Relaxed structures from a DFT study of Ru at the Σ5 (310)[001] symmetric tilt grain boundary in fcc Cu

They can include metastable forms and reference structures, such as a clean host or a free molecule. Learned potentials proposed many of the starting structures, and made any amorphous part.

A bicrystal and its third vector (Cu159Ru, net moment 1.2 μB), relaxed in r2SCAN:
160
Lattice="7.1513 5.6536 0 -7.1513 5.6536 0 0 0 23.1588" pbc="T T T"
Cu 0.9 0.913 -0.001
Cu -4.467 4.727 -0.001
Cu -0.892 4.727 -0.001
Cu 2.685 4.73 -0.001
Cu -2.679 6.566 -0.001
Cu 0.893 6.566 -0.001
Cu 4.472 6.566 -0.001
Cu -0.892 10.383 -0.001
Cu -2.679 3.146 1.144
Cu 0.899 3.145 1.143
Cu -2.679 8.798 1.144
Cu 0.894 8.799 1.143
Cu -0.89 1.417 1.55
Cu 2.682 7.071 1.55
Cu -4.465 7.07 1.554
Cu -0.894 7.07 1.554
Cu -6.255 5.369 2.089
Cu -2.679 5.369 2.089
Cu 0.896 5.369 2.089
Cu 4.472 5.369 2.089
Cu -4.468 3.708 2.69
Cu -0.89 3.708 2.69
Cu 2.684 3.708 2.694
Cu -0.891 9.362 2.694
Cu 0.898 1.966 3.275
Cu -2.679 7.622 3.279
Cu 0.895 7.619 3.275
Cu 4.472 7.619 3.273
Cu -4.465 5.942 3.81
Cu -0.894 5.942 3.81
Cu 2.684 5.944 3.808
Cu 6.259 5.944 3.808
Cu -2.679 4.247 4.368
Cu 4.472 4.25 4.37
Cu 0.895 4.25 4.371
Cu 0.897 9.904 4.371
Cu -0.892 2.549 4.948
Cu 2.684 8.202 4.948
Cu 2.684 2.548 4.95
Cu -0.892 8.202 4.95
Cu 0.899 0.848 5.512
Cu -2.679 6.5 5.517
Cu 0.894 6.502 5.512
Cu 4.472 6.504 5.514
Cu -4.464 4.812 6.068
Cu -0.895 4.812 6.068
Cu 2.685 4.813 6.061
Cu -0.893 10.466 6.061
Cu -2.679 3.111 6.631
Cu 0.895 3.111 6.626
Cu -2.679 8.761 6.631
Cu 0.897 8.765 6.626
Cu -0.892 1.409 7.205
Cu -4.462 7.064 7.21
Cu -0.897 7.064 7.21
Cu 2.685 7.063 7.205
Cu -6.248 5.372 7.763
Cu -2.679 5.373 7.777
Cu 0.889 5.372 7.763
Cu 4.472 5.368 7.769
Cu -4.462 3.693 8.305
Cu -0.897 3.693 8.305
Cu 2.686 3.695 8.295
Cu -0.893 9.349 8.295
Cu 0.899 1.95 8.877
Cu -2.679 7.607 8.906
Cu 0.894 7.604 8.877
Cu 4.472 7.607 8.891
Cu -4.463 5.949 9.503
Cu -0.896 5.949 9.503
Cu 2.683 5.939 9.477
Cu 6.261 5.939 9.477
Cu -2.679 4.244 10.044
Cu 0.897 4.243 10.005
Cu 4.472 4.25 10.044
Cu 0.896 9.897 10.005
Cu -0.879 2.499 10.432
Cu 2.672 2.537 10.433
Cu -0.879 8.191 10.433
Cu 2.672 8.153 10.432
Cu 0.917 0.93 11.579
Cu -4.493 4.709 11.579
Cu -0.866 4.709 11.579
Cu 2.666 4.768 11.579
Ru -2.679 6.607 11.579
Cu 0.875 6.584 11.579
Cu 4.472 6.588 11.578
Cu -0.873 10.421 11.579
Cu -0.879 2.499 12.725
Cu 2.672 2.537 12.724
Cu -0.879 8.191 12.724
Cu 2.672 8.153 12.725
Cu -2.679 4.244 13.113
Cu 4.472 4.25 13.113
Cu 0.897 4.243 13.152
Cu 0.896 9.897 13.152
Cu -4.463 5.949 13.654
Cu -0.896 5.949 13.654
Cu 2.683 5.939 13.68
Cu 6.261 5.939 13.68
Cu 0.899 1.95 14.28
Cu -2.679 7.607 14.251
Cu 0.894 7.604 14.28
Cu 4.472 7.607 14.266
Cu -4.462 3.693 14.852
Cu -0.897 3.692 14.852
Cu 2.686 3.695 14.862
Cu -0.893 9.349 14.862
Cu -6.248 5.372 15.395
Cu -2.679 5.373 15.38
Cu 0.889 5.372 15.395
Cu 4.472 5.368 15.388
Cu -4.462 7.064 15.947
Cu -0.897 7.064 15.947
Cu -0.892 1.409 15.952
Cu 2.685 7.063 15.952
Cu -2.679 3.111 16.526
Cu 0.895 3.111 16.531
Cu -2.679 8.761 16.526
Cu 0.897 8.765 16.532
Cu -4.464 4.812 17.089
Cu -0.895 4.812 17.089
Cu 2.685 4.813 17.096
Cu -0.893 10.466 17.096
Cu 0.899 0.848 17.645
Cu -2.679 6.5 17.64
Cu 0.894 6.502 17.645
Cu 4.472 6.504 17.643
Cu -0.892 2.549 18.209
Cu 2.684 2.548 18.207
Cu -0.892 8.202 18.207
Cu 2.684 8.202 18.209
Cu -2.679 4.247 18.789
Cu 4.472 4.25 18.787
Cu 0.895 4.25 18.786
Cu 0.897 9.904 18.786
Cu -4.465 5.942 19.347
Cu -0.894 5.942 19.347
Cu 2.684 5.944 19.349
Cu 6.259 5.944 19.349
Cu 0.897 1.966 19.882
Cu -2.679 7.622 19.878
Cu 0.895 7.619 19.882
Cu 4.472 7.619 19.884
Cu -4.468 3.708 20.467
Cu -0.891 3.708 20.467
Cu 2.684 3.708 20.463
Cu -0.891 9.362 20.463
Cu -6.255 5.369 21.068
Cu -2.679 5.369 21.068
Cu 0.896 5.369 21.068
Cu 4.472 5.369 21.068
Cu -0.89 1.417 21.607
Cu -4.465 7.07 21.603
Cu -0.894 7.07 21.603
Cu 2.682 7.071 21.607
Cu -2.679 3.146 22.013
Cu 0.899 3.145 22.014
Cu -2.679 8.798 22.013
Cu 0.894 8.799 22.014

A bicrystal and its third vector (Cu79Ru, net moment 1 μB), relaxed in r2SCAN:
80
Lattice="3.5757 5.6536 0 -3.5757 5.6536 0 0 0 23.1828" pbc="T T T"
Cu -0.897 4.715 0.001
Cu 2.688 4.715 0.001
Cu -2.68 6.559 0.001
Cu 0.896 6.551 0.001
Cu 0.896 3.138 1.146
Cu 0.896 8.788 1.147
Cu -0.892 7.062 1.556
Cu 2.684 7.062 1.556
Cu -2.68 5.362 2.09
Cu 0.896 5.362 2.094
Cu -0.891 3.702 2.697
Cu -0.893 9.355 2.698
Cu 0.896 1.963 3.281
Cu 0.896 7.613 3.281
Cu -0.893 5.938 3.815
Cu 2.685 5.938 3.815
Cu -2.68 4.246 4.372
Cu 0.896 4.248 4.381
Cu -0.891 2.545 4.956
Cu -0.894 8.199 4.956
Cu -2.68 6.498 5.521
Cu 0.896 6.503 5.524
Cu -0.891 4.812 6.071
Cu 2.682 4.812 6.071
Cu 0.896 3.105 6.645
Cu 0.896 8.771 6.629
Cu -0.89 1.411 7.217
Cu -0.894 7.064 7.217
Cu -2.68 5.376 7.775
Cu 0.896 5.372 7.781
Cu -0.892 3.698 8.308
Cu -0.892 9.351 8.308
Cu 0.896 1.937 8.922
Cu 0.896 7.625 8.876
Cu -0.877 5.947 9.506
Cu 2.669 5.947 9.506
Cu 0.896 4.227 10.034
Cu -2.68 4.278 10.037
Cu -0.919 2.527 10.443
Cu -0.865 8.181 10.443
Cu -0.877 4.733 11.592
Cu 2.669 4.733 11.592
Ru -2.68 6.64 11.592
Cu 0.896 6.574 11.592
Cu -0.919 2.527 12.741
Cu -0.865 8.181 12.741
Cu -2.68 4.278 13.148
Cu 0.896 4.227 13.15
Cu -0.877 5.947 13.679
Cu 2.669 5.947 13.679
Cu 0.896 1.937 14.262
Cu 0.896 7.625 14.308
Cu -0.892 3.698 14.876
Cu -0.892 9.351 14.876
Cu -2.68 5.376 15.409
Cu 0.896 5.372 15.404
Cu -0.89 1.411 15.968
Cu -0.894 7.064 15.968
Cu 0.896 3.105 16.54
Cu 0.896 8.771 16.556
Cu -0.891 4.812 17.114
Cu 2.682 4.812 17.114
Cu -2.68 6.498 17.664
Cu 0.896 6.503 17.661
Cu -0.891 2.545 18.229
Cu -0.894 8.199 18.229
Cu -2.68 4.246 18.813
Cu 0.896 4.248 18.803
Cu -0.893 5.938 19.37
Cu 2.685 5.938 19.37
Cu 0.896 1.963 19.904
Cu 0.896 7.613 19.904
Cu -0.891 3.702 20.487
Cu -0.893 9.355 20.487
Cu -2.68 5.362 21.095
Cu 0.896 5.362 21.09
Cu -0.892 7.062 21.629
Cu 2.684 7.062 21.629
Cu 0.896 3.138 22.039
Cu 0.896 8.788 22.038

A bicrystal and its third vector (Cu39Ru, net moment 0.9 μB), relaxed in r2SCAN:
40
Lattice="3.5757 0 0 0 5.6536 0.0002 0.0001 0.0007 23.1762" pbc="T T T"
Cu 0.895 0.9 -0.001
Cu 2.683 4.715 -0.001
Cu 0.894 3.137 1.145
Cu 2.682 1.41 1.553
Cu 0.894 5.364 2.092
Cu 2.682 3.701 2.698
Cu 0.894 1.964 3.282
Cu 2.682 0.287 3.816
Cu 0.894 4.251 4.377
Cu 2.682 2.549 4.959
Cu 0.894 0.852 5.524
Cu 2.682 4.819 6.072
Cu 0.894 3.115 6.642
Cu 2.682 1.416 7.222
Cu 0.894 5.381 7.78
Cu 2.682 3.706 8.307
Cu 0.894 1.959 8.909
Cu 2.682 0.297 9.513
Cu 0.895 4.258 10.036
Cu 2.682 2.534 10.438
Ru 0.895 0.962 11.588
Cu 2.683 4.716 11.588
Cu 2.683 2.534 12.738
Cu 0.895 4.258 13.14
Cu 2.683 0.297 13.662
Cu 0.895 1.959 14.266
Cu 2.683 3.706 14.869
Cu 0.895 5.381 15.396
Cu 2.683 1.416 15.953
Cu 0.895 3.116 16.533
Cu 2.683 4.82 17.103
Cu 0.895 0.853 17.651
Cu 2.683 2.55 18.216
Cu 0.895 4.252 18.798
Cu 2.683 0.289 19.359
Cu 0.895 1.965 19.893
Cu 2.683 3.703 20.477
Cu 0.895 5.365 21.083
Cu 2.683 1.412 21.622
Cu 0.895 3.138 22.03
